Relaxed crystal structures

CsCoO2 (Fd-3m), relaxed in r2SCAN:
{"group": "Fd-3m", "origin": 2, "cell": {"a": 8.395}, "sites": [["Cs", "8a", 0.125, 0.125, 0.125], ["Co", "8b", 0.375, 0.375, 0.375], ["O", "16d", 0.5, 0.5, 0.5]]}

CsCoO2 (C2/c), relaxed in r2SCAN:
{"group": "C2/c", "cell": {"a": 6.03, "b": 12.23, "c": 8.286, "beta": 87.48}, "sites": [["Cs", "8f", 0.2446, 0.5872, 0.0718], ["Co", "8f", 0.2489, 0.2972, 0.1452], ["O", "8f", 0.2469, 0.1505, 0.0696], ["O", "4e", 0, 0.3466, 0.25], ["O", "4e", 0.5, 0.319, 0.25]]}

CsCoO2 (Cc), relaxed in r2SCAN:
{"group": "Cc", "cell": {"a": 10.169, "b": 5.878, "c": 10.222, "beta": 110.59}, "sites": [["Cs", "4a", 0, 0.2294, 0], ["Cs", "4a", 0.1248, 0.2691, 0.3749], ["Co", "4a", 0.2491, 0.2474, 0.7495], ["Co", "4a", 0.3743, 0.2513, 0.1262], ["O", "4a", 0.0575, 0.2911, 0.648], ["O", "4a", 0.2713, 0.2592, 0.9368], ["O", "4a", 0.3012, 0.032, 0.2101], ["O", "4a", 0.3455, 0.4788, 0.706]]}

Cs2Co2O5 (R-3c), relaxed in r2SCAN:
{"group": "R-3c", "cell": {"a": 5.467, "c": 46.147}, "sites": [["Cs", "12c", 0, 0, 0.3005], ["Co", "12c", 0, 0, 0.5962], ["O", "12c", 0, 0, 0.6334], ["O", "18e", 0.3915, 0, 0.25]]}

Cs2Fe2O3F2 (R-3c), relaxed in r2SCAN:
{"group": "R-3c", "cell": {"a": 5.671, "c": 45.252}, "sites": [["Cs", "12c", 0, 0, 0.2978], ["Fe", "12c", 0, 0, 0.5938], ["F", "12c", 0, 0, 0.6365], ["O", "18e", 0.3879, 0, 0.25]]}

CsKCo2O5 (R-3m), relaxed in r2SCAN:
{"group": "R-3m", "cell": {"a": 5.764, "c": 16.029}, "sites": [["Cs", "3a", 0, 0, 0], ["K", "3b", 0, 0, 0.5], ["Co", "6c", 0, 0, 0.2104], ["O", "6c", 0, 0, 0.3161], ["O", "9d", 0.5, 0, 0.5]]}

Cs2Co2O5 (P-3c1), relaxed in r2SCAN:
{"group": "P-3c1", "cell": {"a": 5.473, "c": 16.374}, "sites": [["Cs", "4d", "1/3", "2/3", 0.0847], ["Co", "4d", "1/3", "2/3", 0.2922], ["O", "4d", "1/3", "2/3", 0.3973], ["O", "6f", 0.4208, 0, 0.25]]}

Cs2Co2O5 (R-3), relaxed in r2SCAN:
{"group": "R-3", "cell": {"a": 5.488, "c": 47.363}, "sites": [["Cs", "6c", 0, 0, 0.1335], ["Cs", "6c", 0, 0, 0.6954], ["Co", "6c", 0, 0, 0.7663], ["Co", "6c", 0, 0, 0.4057], ["O", "6c", 0, 0, 0.8024], ["O", "6c", 0, 0, 0.3693], ["O", "18f", 0.4094, 0.0013, 0.0857]]}
